Relaxed surfaces of MnFeB3 (Cmcm)

Miller indices refer to the conventional cell with roughly a = 2.9 Å, b = 17.8 Å, c = 3.0 Å. A slab's termination, or an adsorbate's site, needn't be the most stable one. Unless it was free, the lattice is the bulk crystal's, which may come from another functional.

A (010) slab with N added as an adsorbate (24 B, 8 Fe, 8 Mn and 1 N atoms, net moment 0.4 μB), relaxed in RPBE with the first 20 atoms held:
41
Lattice="-5.9802 0 0 -2.9901 -5.8875 0 0 0 21.6313" pbc="T T F"
Fe -6.728 -5.824 5.936
Fe -3.738 -5.824 5.936
Fe -6.728 -2.88 5.936
Fe -3.738 -2.88 5.936
B -5.233 -4.352 6.369
B -2.243 -4.352 6.369
B -5.233 -1.409 6.369
B -2.243 -1.409 6.369
B -6.728 -4.352 7.37
B -3.738 -4.352 7.37
B -3.738 -1.409 7.37
B -0.748 -1.409 7.37
Mn -8.223 -5.825 8.278
Mn -5.233 -5.825 8.278
Mn -5.233 -2.881 8.278
Mn -2.243 -2.881 8.278
B -6.728 -4.353 9.125
B -3.738 -4.353 9.125
B -3.738 -1.409 9.125
B -0.748 -1.409 9.125
B -5.23 -4.348 10.002
B -2.245 -4.348 10.002
B -5.241 -1.408 10.021
B -2.234 -1.408 10.021
Mn -6.728 -5.827 10.835
Mn -3.738 -5.794 10.852
Mn -6.728 -2.906 10.854
Mn -3.738 -2.879 10.873
B -5.231 -4.336 11.756
B -2.244 -4.336 11.756
B -5.257 -1.406 11.779
B -2.218 -1.406 11.779
B -6.728 -4.381 12.692
B -3.738 -1.379 12.701
B -3.738 -4.378 12.757
B -0.748 -1.435 12.931
Fe -8.194 -5.804 13.177
Fe -5.262 -5.804 13.177
Fe -5.143 -2.882 13.229
Fe -2.333 -2.882 13.229
N -6.728 -2.322 14.113

A (010) slab (24 B, 8 Fe and 8 Mn atoms), relaxed in RPBE with the first 20 atoms held:
40
Lattice="-5.9802 0 0 -2.9901 -5.8875 0 0 0 21.6313" pbc="T T F"
Fe -6.728 -5.824 5.936
Fe -3.738 -5.824 5.936
Fe -6.728 -2.88 5.936
Fe -3.738 -2.88 5.936
B -5.233 -4.352 6.369
B -2.243 -4.352 6.369
B -5.233 -1.409 6.369
B -2.243 -1.409 6.369
B -6.728 -4.352 7.37
B -3.738 -4.352 7.37
B -3.738 -1.409 7.37
B -0.748 -1.409 7.37
Mn -8.223 -5.825 8.278
Mn -5.233 -5.825 8.278
Mn -5.233 -2.881 8.278
Mn -2.243 -2.881 8.278
B -6.728 -4.353 9.125
B -3.738 -4.353 9.125
B -3.738 -1.409 9.125
B -0.748 -1.409 9.125
B -5.233 -4.352 10.007
B -2.243 -4.352 10.007
B -5.233 -1.409 10.007
B -2.243 -1.409 10.007
Mn -6.728 -5.825 10.854
Mn -3.738 -5.824 10.853
Mn -6.728 -2.881 10.859
Mn -3.738 -2.881 10.857
B -5.232 -4.35 11.762
B -2.243 -4.35 11.762
B -5.232 -1.409 11.761
B -2.243 -1.409 11.761
B -3.738 -4.353 12.763
B -6.728 -4.348 12.76
B -3.738 -1.406 12.761
B -0.748 -1.409 12.76
Fe -8.223 -5.823 13.195
Fe -5.233 -5.823 13.195
Fe -5.228 -2.878 13.199
Fe -2.247 -2.878 13.199
